Relaxed structures from a DFT study of interstitial H in amorphous Ga-Zn oxide (Ga:Zn = 5:1)

They can include metastable forms and reference structures, such as a clean host or a free molecule. Learned potentials proposed many of the starting structures, and made any amorphous part.

A periodic cell (Ga60HO102Zn12, charge +1), relaxed in r2SCAN:
175
Lattice="12.7669 0 0 0 12.7669 0 0 0 12.7669" pbc="T T T"
O 5.53 11.537 0.038
O 2.907 0.068 0.121
Ga 3.748 7.121 0.118
O 7.689 0.501 0.239
O 0.544 2.192 0.291
O 10.97 3.829 0.297
O 11.989 9.193 0.272
Ga 5.951 9.801 0.344
Ga 11.764 1.176 0.426
O 0.729 5.23 0.442
O 12.298 12.204 0.37
Ga 1.211 9.072 0.536
Ga 7.179 2.27 0.587
Ga 1.356 11.917 0.676
Zn 10.969 10.849 0.83
O 10.679 6.479 0.883
O 5.89 3.958 1.007
O 4.67 8.601 0.953
O 7.64 9.742 1.13
O 2.745 3.214 1.197
O 8.159 5.925 1.319
Zn 4.448 12.544 1.319
Zn 8.306 11.796 1.371
O 3.121 6.271 1.659
Ga 11.51 7.984 1.734
Ga 4.441 3.052 1.826
O 1.714 10.406 1.83
O 0.621 7.811 1.878
Ga 1.387 2.261 2.043
Ga 1.272 6.095 1.967
O 11.046 1.627 2.123
Ga 11.192 3.459 2.07
O 1.391 0.376 2.185
O 5.143 1.391 2.161
Ga 6.695 5.217 2.236
O 10.167 9.249 2.235
O 7.878 2.209 2.364
O 0.136 3.683 2.645
Ga 9.688 6.084 2.599
O 10.096 11.839 2.596
Ga 8.177 8.843 2.684
Ga 4.89 8.176 2.757
O 5.408 6.413 2.87
O 4.392 11.355 2.946
O 9.899 4.302 3.042
O 7.167 12.119 2.974
Ga 6.678 1.09 3.206
O 11.327 6.887 3.306
O 6.331 9.126 3.338
Ga 2.799 10.48 3.312
Ga 3.684 5.625 3.381
O 4.307 3.885 3.503
Ga 10.463 0.613 3.588
O 8.543 7.211 3.561
O 1.688 5.482 3.685
O 3.436 8.775 3.748
Ga 6.021 10.905 3.708
O 7.047 4.283 3.795
Ga 10.289 10.418 3.808
Ga 8.623 3.235 3.949
Ga 1.133 0.383 3.993
O 1.717 2.162 3.987
Ga 0.755 3.742 4.429
O 8.675 9.615 4.426
O 12.113 0.426 4.515
O 9.237 1.537 4.63
O 1.92 11.598 4.609
O 11.753 9.679 4.706
Ga 11.826 7.806 4.797
O 6.271 1.74 4.888
Ga 5.543 3.519 4.856
O 3.719 6.322 5.129
O 11.948 3.148 5.348
Ga 8.73 7.922 5.378
O 10.081 11.543 5.404
O 6.556 11.07 5.474
O 9.057 3.985 5.684
Ga 1.919 6.18 5.679
O 0.507 7.325 5.723
Zn 3.754 8.385 5.68
O 1.628 4.379 5.986
O 10.422 7.368 5.975
O 3.776 10.301 6.141
Ga 8.418 10.943 6.077
Ga 12.144 1.383 6.152
O 4.144 2.527 6.172
O 7.448 7.022 6.297
Ga 11.721 10.85 6.293
O 6.046 4.397 6.374
Ga 2.175 11.124 6.414
Ga 10.63 3.709 6.513
Zn 7.85 5.145 6.565
Zn 5.128 6.014 6.574
Zn 8.629 1.337 6.655
Ga 5.574 1.479 6.666
O 1.149 1.635 6.77
Ga 2.478 2.931 6.819
O 0.745 10.039 6.809
Ga 5.316 10.98 6.805
O 8.429 9.292 7.031
O 5.047 7.918 7.055
O 12.258 12.477 7.108
O 2.503 7.521 7.176
O 10.579 1.919 7.284
O 8.171 12.275 7.374
O 5.067 12.675 7.472
O 7.018 2.045 7.617
Ga 10.988 6.776 7.648
Ga 0.897 8.374 7.63
Ga 6.776 8.357 7.558
O 11.071 4.937 7.783
O 10.919 10.226 7.838
O 2.492 12.323 7.757
O 6.082 10.101 8.219
Ga 0.892 0.297 8.27
O 12.48 7.308 8.435
O 2.563 3.529 8.548
O 8.042 4.822 8.509
O 4.63 5.705 8.476
Zn 6.53 3.648 8.585
Ga 3.707 7.315 8.616
Ga 9.553 9.287 8.707
O 9.686 7.401 8.841
Ga 3.977 12.504 9.017
Ga 10.972 1.522 9.145
Ga 7.528 11.853 9.055
O 7.019 7.569 9.194
O 0.048 1.606 9.287
Ga 11.577 11.125 9.364
Ga 8.329 6.284 9.498
O 1.486 8.806 9.516
O 0.553 11.615 9.55
Ga 3.576 4.683 9.606
Zn 1.13 3.115 9.709
Zn 11.271 4.542 9.652
O 8.414 10.346 9.696
O 2.516 6.234 9.818
O 3.514 10.882 9.828
O 10.543 12.61 9.785
O 10.188 2.945 9.926
Ga 5.205 10.046 9.943
O 3.406 1.077 10.036
O 4.484 8.315 9.954
O 5.801 11.908 10.009
O 5.27 3.726 10.165
O 10.934 9.664 10.252
Ga 1.787 10.442 10.287
O 7.912 0.32 10.42
Ga 1.277 7.289 10.599
Ga 5.99 7.431 10.76
O 0.064 4.257 10.883
Ga 4.268 2.327 10.984
O 2.841 3.586 11.195
O 10.091 5.294 11.214
O 7.515 6.166 11.228
O 12.353 6.998 11.316
O 6.381 9.243 11.381
Ga 9.437 12.763 11.371
Ga 11.198 8.414 11.493
Ga 6.411 0.043 11.649
Zn 8.473 9.731 11.571
Ga 9.745 3.248 11.715
Zn 6.311 4.6 11.756
O 5 6.283 11.87
O 9.424 8.08 11.885
H 3.156 12.647 11.972
O 10.304 1.422 12.126
O 5.526 1.648 12.128
O 7.962 3.408 12.142
O 1.502 10.504 12.084
O 2.174 7.826 12.234
Ga 11.832 5.367 12.267
Ga 1.466 3.707 12.432
Ga 9.011 6.351 12.434
O 9.43 11.257 12.444

A periodic cell (Ga60HO102Zn12, charge +1), relaxed in HSE06:
175
Lattice="12.7669 0 0 0 12.7669 0 0 0 12.7669" pbc="T T T"
O 5.548 11.539 0.041
O 2.904 0.058 0.132
Ga 3.765 7.136 0.129
O 7.696 0.506 0.226
O 0.544 2.191 0.299
O 10.979 3.83 0.305
O 11.99 9.187 0.271
Ga 5.964 9.803 0.339
Ga 11.768 1.174 0.431
O 12.3 12.205 0.383
O 0.733 5.223 0.456
Ga 1.209 9.078 0.541
Ga 7.188 2.27 0.58
Ga 1.354 11.913 0.681
Zn 10.968 10.847 0.833
O 10.683 6.483 0.889
O 5.891 3.964 1.003
O 4.689 8.607 0.96
O 7.648 9.743 1.127
O 2.748 3.203 1.2
O 8.163 5.919 1.311
Zn 4.455 12.54 1.319
Zn 8.302 11.804 1.372
O 3.131 6.28 1.66
Ga 11.51 7.988 1.735
Ga 4.447 3.057 1.819
O 1.726 10.406 1.829
O 0.62 7.813 1.874
Ga 1.391 2.255 2.048
Ga 1.286 6.108 1.963
O 5.148 1.399 2.145
O 11.04 1.629 2.119
Ga 11.199 3.457 2.071
O 1.38 0.374 2.189
Ga 6.699 5.218 2.231
O 10.18 9.263 2.241
O 7.87 2.213 2.357
Ga 9.694 6.086 2.588
O 10.091 11.843 2.615
O 0.137 3.66 2.657
Ga 8.19 8.854 2.681
Ga 4.907 8.181 2.762
O 5.411 6.416 2.864
O 9.907 4.306 3.036
O 4.394 11.361 2.954
O 7.155 12.13 2.97
Ga 6.673 1.1 3.199
O 11.322 6.904 3.307
O 6.343 9.14 3.326
Ga 2.807 10.482 3.313
Ga 3.686 5.628 3.377
O 4.32 3.895 3.49
O 8.55 7.218 3.541
Ga 10.463 0.622 3.586
O 1.693 5.476 3.671
O 3.457 8.787 3.748
Ga 6.024 10.911 3.707
O 7.054 4.276 3.781
Ga 10.288 10.423 3.821
Ga 8.633 3.242 3.944
Ga 1.125 0.374 3.992
O 1.716 2.147 3.99
Ga 0.755 3.721 4.433
O 8.68 9.607 4.426
O 12.108 0.438 4.515
O 9.235 1.543 4.621
O 1.919 11.594 4.609
O 11.747 9.682 4.721
Ga 5.548 3.517 4.84
Ga 11.828 7.812 4.8
O 6.245 1.736 4.876
O 3.702 6.329 5.119
O 11.953 3.147 5.366
Ga 8.733 7.915 5.362
O 10.071 11.529 5.42
O 6.556 11.066 5.472
O 9.069 3.993 5.677
Ga 1.908 6.172 5.654
O 0.518 7.329 5.705
Zn 3.745 8.39 5.689
O 1.63 4.375 5.973
O 10.421 7.37 5.968
O 3.772 10.307 6.145
Ga 8.412 10.937 6.088
Ga 12.145 1.384 6.156
O 4.133 2.534 6.179
O 6.036 4.405 6.345
O 7.463 7.025 6.292
Ga 11.712 10.843 6.308
Ga 2.17 11.121 6.414
Ga 10.629 3.706 6.519
Zn 7.836 5.136 6.552
Zn 5.1 6.004 6.566
Zn 8.626 1.33 6.663
Ga 5.555 1.482 6.657
O 1.144 1.633 6.777
Ga 2.469 2.93 6.824
O 0.744 10.036 6.815
Ga 5.315 10.987 6.801
O 5.051 7.909 7.044
O 8.422 9.292 7.034
O 12.259 12.475 7.096
O 2.501 7.524 7.183
O 10.579 1.919 7.291
O 8.152 12.269 7.38
Ga 6.772 8.352 7.546
O 5.048 12.678 7.464
O 7 2.046 7.599
Ga 10.975 6.773 7.64
Ga 0.902 8.375 7.637
O 11.064 4.939 7.785
O 2.478 12.313 7.764
O 10.91 10.238 7.855
O 6.071 10.097 8.209
Ga 0.878 0.282 8.267
O 12.46 7.326 8.41
O 8.027 4.825 8.501
O 4.607 5.696 8.461
O 2.55 3.526 8.551
Zn 6.538 3.632 8.597
Ga 3.708 7.308 8.613
Ga 9.549 9.281 8.702
O 9.673 7.397 8.832
Ga 3.969 12.499 9.015
Ga 7.527 11.839 9.062
Ga 10.975 1.52 9.152
O 7.003 7.567 9.185
O 0.047 1.592 9.285
Ga 11.562 11.121 9.388
Ga 8.308 6.289 9.478
O 1.476 8.803 9.53
Ga 3.563 4.678 9.597
O 0.54 11.603 9.55
Zn 1.138 3.088 9.733
Zn 11.272 4.545 9.659
O 8.411 10.333 9.694
O 2.526 6.236 9.834
O 3.51 10.879 9.828
O 10.542 12.615 9.8
O 10.2 2.943 9.938
O 4.487 8.315 9.94
Ga 5.201 10.045 9.931
O 3.423 1.068 10.046
O 5.8 11.9 10.003
O 5.26 3.733 10.166
O 10.927 9.652 10.258
Ga 1.783 10.443 10.289
O 7.909 0.303 10.423
Ga 1.3 7.295 10.622
Ga 5.991 7.443 10.759
O 0.068 4.251 10.892
Ga 4.271 2.33 10.981
O 2.832 3.571 11.196
O 10.109 5.292 11.232
O 7.526 6.17 11.215
O 12.37 6.996 11.32
Ga 9.429 0.008 11.385
O 6.374 9.245 11.376
Ga 11.206 8.402 11.495
Ga 6.409 0.044 11.645
Zn 8.495 9.73 11.571
Ga 9.757 3.252 11.724
Zn 6.317 4.609 11.757
O 5.015 6.306 11.879
O 9.435 8.073 11.891
H 3.141 12.676 11.976
O 10.312 1.425 12.129
O 5.537 1.654 12.114
O 7.973 3.409 12.144
O 1.494 10.505 12.086
Ga 11.843 5.362 12.269
O 2.187 7.835 12.25
Ga 1.467 3.703 12.444
Ga 9.016 6.347 12.429
O 9.434 11.265 12.446

A periodic cell (Ga60HO102Zn12, charge +1), relaxed in r2SCAN:
175
Lattice="12.7669 0 0 0 12.7669 0 0 0 12.7669" pbc="T T T"
O 5.463 11.515 -0.001
O 12.243 12.102 0.086
O 11.017 3.81 0.224
O 0.738 5.162 0.174
O 0.58 2.152 0.326
Ga 3.871 6.959 0.325
O 11.981 9.164 0.29
O 7.523 0.536 0.368
Ga 5.919 9.794 0.365
Ga 1.19 8.919 0.51
Ga 11.83 1.052 0.606
Ga 1.282 11.721 0.617
O 2.703 0.189 0.683
Ga 7.105 2.304 0.691
Zn 10.937 10.827 0.823
O 10.583 6.471 0.923
O 4.729 8.52 1.029
O 5.896 3.959 1.088
O 2.845 3.051 1.236
O 7.593 9.79 1.185
Zn 4.46 12.522 1.314
O 8.081 5.973 1.356
Zn 8.277 11.837 1.403
O 3.045 5.945 1.61
Ga 1.793 1.537 1.674
Ga 11.476 7.958 1.723
O 0.575 7.601 1.76
O 1.695 10.246 1.804
Ga 1.096 5.827 1.948
Ga 4.5 3.054 1.968
Ga 11.225 3.573 2.036
O 0.648 0.081 2.161
O 5.195 1.377 2.193
O 11.124 1.748 2.234
O 10.156 9.308 2.218
Ga 6.678 5.241 2.317
O 7.856 2.256 2.451
O 0.005 4.298 2.633
Ga 9.652 6.117 2.621
O 10.107 11.929 2.605
Ga 8.187 8.882 2.711
O 5.329 6.419 2.833
Ga 4.933 8.212 2.864
O 4.416 11.279 2.937
O 9.844 4.323 3.013
O 7.194 12.144 3.063
Ga 6.686 1.107 3.307
Ga 2.792 10.435 3.272
Ga 3.654 5.619 3.412
O 11.273 6.992 3.353
O 6.37 9.136 3.429
Ga 10.454 0.688 3.636
O 1.593 2.052 3.617
O 4.31 3.88 3.618
O 8.518 7.236 3.603
O 1.754 5.55 3.73
O 3.391 8.722 3.742
Ga 10.292 10.489 3.799
Ga 6.037 10.916 3.756
Ga 0.928 0.314 3.928
O 7.012 4.358 3.914
Ga 8.589 3.269 3.96
Ga 0.814 3.704 4.231
O 8.71 9.646 4.442
O 1.937 11.643 4.524
O 11.806 9.807 4.642
O 12.025 0.378 4.673
O 9.203 1.562 4.672
Ga 11.911 7.944 4.762
O 6.255 1.819 4.965
Ga 5.521 3.62 5.034
O 11.995 3.102 5.236
O 3.747 6.244 5.201
Ga 8.812 7.969 5.382
O 10.065 11.577 5.438
O 6.573 11.121 5.518
Ga 1.925 6.128 5.628
O 9.039 3.954 5.704
O 0.574 7.398 5.711
Zn 3.756 8.358 5.683
O 1.597 4.303 5.877
O 10.55 7.597 6.001
O 3.757 10.296 6.093
Ga 8.409 11.023 6.115
Ga 12.187 1.422 6.233
O 4.171 2.613 6.305
Ga 11.714 10.945 6.291
Ga 2.186 11.171 6.334
Ga 10.701 3.744 6.361
O 5.427 8.003 6.489
O 6.018 4.531 6.591
Zn 7.877 5.134 6.612
O 7.874 7.003 6.573
Zn 8.642 1.411 6.666
Ga 5.577 1.474 6.724
O 0.728 10.106 6.703
O 1.188 1.668 6.828
Zn 4.997 6.148 6.827
Ga 5.301 10.91 6.812
Ga 2.471 3.008 6.895
O 8.452 9.408 7.082
O 2.573 7.495 7.175
O 12.245 12.534 7.236
O 10.645 2.025 7.321
O 8.215 12.362 7.426
O 5.085 12.638 7.432
Ga 0.966 8.431 7.461
Ga 6.84 8.411 7.522
Ga 10.906 6.835 7.619
O 7.028 2.085 7.661
O 10.938 5.005 7.663
O 2.5 12.292 7.728
O 11.01 10.214 7.851
Ga 0.96 0.315 8.331
O 12.561 7.216 8.329
O 6.007 10.057 8.257
O 2.411 3.868 8.516
Zn 6.536 3.692 8.593
O 8.182 4.834 8.681
O 4.436 6.105 8.705
Ga 9.573 9.392 8.72
O 9.728 7.484 8.913
Ga 3.201 7.559 9.004
Ga 3.995 12.538 8.973
Ga 7.585 11.967 9.113
Ga 11.048 1.519 9.153
O 6.913 7.598 9.173
O 1.73 8.853 9.211
O 0.11 1.625 9.366
Zn 10.164 4.484 9.36
Ga 11.661 11.14 9.373
Ga 8.271 6.447 9.544
O 3.475 1.35 9.595
O 0.63 11.608 9.585
Zn 1.035 3.246 9.71
Ga 3.522 4.823 9.665
O 8.413 10.409 9.72
Ga 0.406 6.321 9.839
O 10.604 12.609 9.801
O 3.559 11.009 9.921
Ga 5.227 10.125 10.002
O 5.852 11.987 9.998
O 10.069 2.743 10.056
O 5.219 3.837 10.119
O 2.228 6.274 10.08
O 4.4 8.439 10.096
Ga 1.862 10.377 10.238
O 12.532 4.624 10.296
O 10.957 9.707 10.266
O 7.974 0.353 10.536
Ga 5.865 7.437 10.735
Ga 4.24 2.349 10.863
O 2.733 3.546 11.149
O 9.952 5.281 11.221
O 7.448 6.244 11.25
O 12.262 7.02 11.309
O 6.386 9.244 11.404
Ga 9.547 12.725 11.383
Ga 11.153 8.449 11.513
H 2.111 7.267 11.552
Zn 8.409 9.749 11.593
Ga 6.39 0.086 11.682
Zn 6.319 4.617 11.764
O 4.941 6.201 11.839
Ga 9.703 3.089 11.853
O 9.381 8.104 11.887
Ga 11.774 5.28 12.044
O 1.532 10.348 12.043
O 5.429 1.671 12.052
O 7.926 3.396 12.218
O 10.292 1.333 12.342
O 2.394 7.79 12.334
Ga 8.959 6.373 12.47
O 9.368 11.257 12.485
Ga 1.67 3.629 12.657

A periodic cell (Ga60HO102Zn12, charge +1), relaxed in HSE06:
175
Lattice="12.7669 0 0 0 12.7669 0 0 0 12.7669" pbc="T T T"
O 5.479 11.517 0.008
O 12.247 12.107 0.109
O 11.028 3.812 0.227
O 0.745 5.146 0.184
O 0.587 2.148 0.33
Ga 3.881 6.974 0.333
O 11.981 9.154 0.29
O 7.524 0.545 0.364
Ga 5.931 9.796 0.366
Ga 1.188 8.922 0.516
Ga 11.833 1.06 0.601
Ga 1.284 11.72 0.625
O 2.701 0.185 0.693
Ga 7.114 2.31 0.687
Zn 10.937 10.825 0.826
O 10.568 6.485 0.938
O 4.744 8.527 1.036
O 5.898 3.955 1.089
O 2.848 3.044 1.242
O 7.603 9.79 1.183
O 8.077 5.962 1.349
Zn 4.46 12.519 1.318
Zn 8.274 11.847 1.406
O 3.053 5.958 1.61
Ga 1.793 1.532 1.677
Ga 11.475 7.959 1.73
O 0.571 7.597 1.754
O 1.702 10.244 1.806
Ga 1.101 5.83 1.945
Ga 4.503 3.056 1.965
Ga 11.231 3.579 2.036
O 0.662 0.078 2.171
O 5.193 1.383 2.189
O 11.128 1.755 2.227
O 10.169 9.322 2.229
Ga 6.678 5.239 2.314
O 7.849 2.263 2.449
O 0.002 4.302 2.645
Ga 9.649 6.119 2.614
O 10.102 11.934 2.627
Ga 8.2 8.895 2.713
O 5.334 6.423 2.832
Ga 4.947 8.216 2.868
O 9.845 4.327 3.004
O 4.414 11.288 2.952
O 7.181 12.155 3.062
Ga 6.679 1.116 3.298
Ga 2.797 10.439 3.276
Ga 3.657 5.625 3.407
O 11.27 7.007 3.361
O 6.38 9.153 3.413
Ga 10.458 0.701 3.63
O 1.589 2.047 3.619
O 4.322 3.892 3.608
O 8.526 7.246 3.59
O 1.76 5.546 3.718
O 3.411 8.736 3.743
Ga 10.294 10.495 3.816
Ga 6.038 10.923 3.758
Ga 0.926 0.311 3.933
O 7.017 4.356 3.909
Ga 8.595 3.275 3.954
Ga 0.809 3.694 4.23
O 8.719 9.638 4.448
O 1.93 11.638 4.531
O 12.022 0.398 4.667
O 9.206 1.571 4.665
O 11.799 9.804 4.664
Ga 11.91 7.944 4.774
O 6.236 1.815 4.954
Ga 5.522 3.615 5.024
O 3.73 6.254 5.193
O 12 3.108 5.255
Ga 8.822 7.962 5.373
O 6.575 11.118 5.518
O 10.061 11.564 5.458
Ga 1.914 6.125 5.601
O 9.048 3.962 5.696
O 0.578 7.394 5.713
Zn 3.755 8.369 5.691
O 1.601 4.302 5.861
O 10.553 7.59 6.011
O 3.755 10.306 6.098
Ga 8.407 11.018 6.129
Ga 12.187 1.423 6.234
O 4.164 2.616 6.299
Ga 11.707 10.933 6.309
Ga 2.178 11.163 6.337
Ga 10.699 3.741 6.367
O 5.444 8.001 6.457
O 6.007 4.538 6.572
Zn 7.865 5.138 6.583
O 7.882 7.008 6.566
Zn 8.635 1.404 6.667
Ga 5.561 1.473 6.713
O 0.726 10.095 6.715
O 1.186 1.664 6.826
Zn 4.98 6.155 6.813
Ga 5.3 10.92 6.807
Ga 2.464 3.005 6.884
O 8.447 9.408 7.092
O 2.579 7.515 7.181
O 12.248 12.53 7.22
O 10.646 2.021 7.324
O 8.2 12.356 7.434
O 5.067 12.643 7.426
Ga 0.972 8.425 7.475
Ga 6.835 8.414 7.509
O 7.01 2.091 7.639
Ga 10.908 6.826 7.626
O 10.917 4.999 7.673
O 2.487 12.284 7.731
O 11.003 10.223 7.871
O 5.992 10.053 8.246
Ga 0.946 0.298 8.325
O 12.566 7.2 8.331
O 2.413 3.851 8.51
Zn 6.515 3.697 8.57
O 8.158 4.848 8.673
O 4.42 6.1 8.687
Ga 9.57 9.386 8.72
O 9.72 7.48 8.908
Ga 3.202 7.559 9.007
Ga 3.985 12.533 8.97
Ga 7.586 11.956 9.123
Ga 11.05 1.514 9.155
O 6.893 7.605 9.162
O 1.725 8.846 9.226
Zn 10.086 4.467 9.345
O 0.108 1.612 9.355
Ga 11.65 11.131 9.401
Ga 8.25 6.464 9.522
O 3.487 1.34 9.603
Ga 3.515 4.819 9.645
O 0.621 11.593 9.584
Zn 1.049 3.222 9.715
O 8.415 10.4 9.723
Ga 0.417 6.312 9.842
O 10.607 12.611 9.815
O 3.557 11.006 9.917
Ga 5.225 10.124 9.992
O 5.855 11.976 9.998
O 10.074 2.735 10.059
O 5.207 3.845 10.113
O 2.237 6.271 10.08
O 4.406 8.438 10.089
Ga 1.86 10.375 10.243
O 12.57 4.615 10.309
O 10.956 9.688 10.273
O 7.97 0.341 10.54
Ga 5.872 7.453 10.744
Ga 4.242 2.353 10.856
O 2.731 3.534 11.15
O 9.959 5.257 11.229
O 7.461 6.25 11.233
O 12.256 7 11.303
O 6.383 9.249 11.405
Ga 9.542 12.737 11.392
Ga 11.157 8.431 11.519
H 2.123 7.278 11.56
Zn 8.425 9.747 11.598
Ga 6.387 0.088 11.682
Zn 6.326 4.628 11.76
Ga 9.712 3.103 11.853
O 4.967 6.227 11.859
O 9.387 8.094 11.888
O 5.436 1.676 12.036
Ga 11.795 5.253 12.02
O 1.527 10.35 12.048
O 7.934 3.399 12.218
O 10.298 1.343 12.338
O 2.399 7.794 12.343
Ga 8.967 6.365 12.467
O 9.373 11.268 12.487
Ga 1.682 3.622 12.662

A periodic cell (Ga60HO102Zn12, charge -1), relaxed in r2SCAN:
175
Lattice="12.7669 0 0 0 12.7669 0 0 0 12.7669" pbc="T T T"
O 11.032 3.943 0.117
Ga 3.681 7.049 0.143
O 5.508 11.543 0.105
O 7.786 0.461 0.215
O 12.223 12.12 0.177
O 11.987 9.178 0.327
Ga 5.889 9.786 0.388
Ga 11.793 1.094 0.514
O 0.464 2.226 0.52
Ga 7.196 2.227 0.594
Ga 1.194 8.94 0.579
O 2.659 0.238 0.71
Zn 10.923 10.822 0.841
Ga 1.254 11.762 0.76
O 5.874 4.002 1
O 10.522 6.52 0.977
O 4.592 8.596 1.001
O 2.826 3.042 1.111
O 7.579 9.746 1.193
Zn 4.394 12.547 1.341
O 8.035 6.075 1.363
Zn 8.278 11.766 1.418
O 3.026 6.06 1.56
Ga 1.734 1.602 1.716
O 0.554 7.525 1.731
Ga 4.489 3.052 1.811
Ga 1.119 5.742 1.785
Ga 11.475 7.94 1.757
Ga 11.244 3.585 1.898
O 1.641 10.229 1.917
O 11.003 1.762 2.117
O 5.11 1.379 2.246
Ga 6.617 5.282 2.202
O 10.146 9.3 2.25
O 0.707 0.058 2.289
O 7.822 2.151 2.377
O 12.743 4.338 2.561
Ga 9.623 6.115 2.643
O 10.068 11.902 2.608
Ga 8.153 8.84 2.734
Ga 4.84 8.217 2.808
O 9.829 4.297 2.874
O 5.307 6.443 2.865
O 4.357 11.305 2.978
O 7.125 12.116 3.009
Ga 6.629 1.083 3.289
Ga 3.629 5.63 3.355
O 11.241 6.982 3.385
O 6.303 9.114 3.41
Ga 2.748 10.466 3.367
Ga 10.442 0.71 3.544
O 4.27 3.88 3.484
O 1.589 2.109 3.63
O 8.492 7.218 3.636
O 7.002 4.294 3.702
O 1.75 5.499 3.659
Ga 5.986 10.897 3.747
Ga 8.588 3.275 3.847
O 3.401 8.772 3.838
Ga 10.269 10.466 3.823
Ga 0.956 0.376 4.039
Ga 0.777 3.744 4.186
O 8.67 9.619 4.455
O 11.973 0.417 4.61
O 9.185 1.578 4.59
O 1.93 11.671 4.643
O 11.78 9.773 4.699
Ga 5.562 3.571 4.785
Ga 11.85 7.896 4.821
O 6.23 1.787 4.955
O 11.949 3.119 5.143
O 3.688 6.294 5.174
Ga 8.742 7.913 5.434
O 10.031 11.542 5.444
O 9.019 4.117 5.532
Ga 1.855 6.126 5.537
O 6.553 11.087 5.497
O 0.55 7.373 5.704
Zn 3.753 8.38 5.766
O 1.564 4.311 5.862
O 10.469 7.539 6.032
Ga 8.391 10.919 6.103
Ga 12.077 1.442 6.177
Ga 10.639 3.807 6.223
O 3.8 10.347 6.196
O 4.089 2.59 6.315
O 6.055 4.402 6.3
Ga 11.692 10.898 6.311
O 7.533 6.979 6.405
Ga 2.208 11.195 6.446
Zn 8.641 1.276 6.522
O 1.126 1.597 6.649
Zn 7.813 5.061 6.72
Zn 5.013 5.883 6.674
Ga 5.602 1.697 6.824
O 0.752 10.13 6.823
Ga 5.337 11.07 6.849
Ga 2.387 2.963 6.864
O 5.066 7.812 7.099
O 8.41 9.296 7.072
O 10.51 2.028 7.187
O 2.524 7.664 7.225
O 12.168 12.517 7.151
O 8.184 12.264 7.397
O 5.129 0.004 7.508
O 11.087 5.004 7.498
O 7.214 2.09 7.597
Ga 6.778 8.308 7.595
Ga 11.036 6.832 7.656
Ga 0.928 8.476 7.662
O 2.477 12.406 7.807
O 10.942 10.254 7.877
O 6.04 10.076 8.221
Ga 0.823 0.326 8.253
O 12.511 7.4 8.444
O 2.256 3.612 8.576
O 8.423 4.858 8.611
O 4.507 5.64 8.571
Ga 3.697 7.33 8.638
Ga 9.571 9.316 8.72
O 9.735 7.452 8.875
Ga 4.001 12.614 9.034
Ga 10.78 1.499 9.053
O 12.601 1.648 9.099
Ga 7.569 11.888 9.093
Zn 7.548 3.147 9.179
O 7.028 7.527 9.236
Zn 10.48 4.489 9.271
Ga 11.569 11.175 9.417
Ga 3.303 4.731 9.604
O 1.433 8.954 9.56
O 0.538 11.722 9.621
Zn 0.753 3.219 9.697
Ga 8.423 6.35 9.681
O 8.402 10.348 9.705
O 3.775 1.411 9.803
O 9.666 2.754 9.849
O 2.376 6.329 9.77
O 10.445 12.605 9.784
Ga 5.18 10.079 9.943
O 3.516 11.003 9.866
O 4.47 8.35 9.964
O 5.855 11.883 10.056
O 6.027 3.59 10.248
O 12.169 4.392 10.227
O 10.952 9.71 10.299
O 7.898 0.401 10.43
Ga 1.793 10.558 10.362
Ga 1.204 7.407 10.576
Ga 5.974 7.463 10.798
Ga 4.691 2.504 10.882
H 1.413 2.525 11.082
O 9.875 5.366 11.129
O 3.472 3.904 11.273
O 7.472 6.274 11.334
O 12.318 7.047 11.337
O 6.351 9.279 11.416
Ga 9.397 0.047 11.454
Ga 11.161 8.45 11.54
Zn 8.42 9.747 11.579
Ga 6.406 0.01 11.696
Ga 9.749 3.235 11.723
Zn 6.342 4.689 11.83
Ga 11.945 5.237 11.831
O 5.001 6.346 11.914
O 9.394 8.117 11.888
O 10.392 1.449 12.111
O 2.177 7.837 12.196
O 1.558 10.466 12.165
O 5.59 1.615 12.252
Ga 1.806 3.472 12.328
O 8.056 3.452 12.331
O 9.392 11.242 12.449
Ga 9 6.388 12.518
O 0.89 5.056 12.739
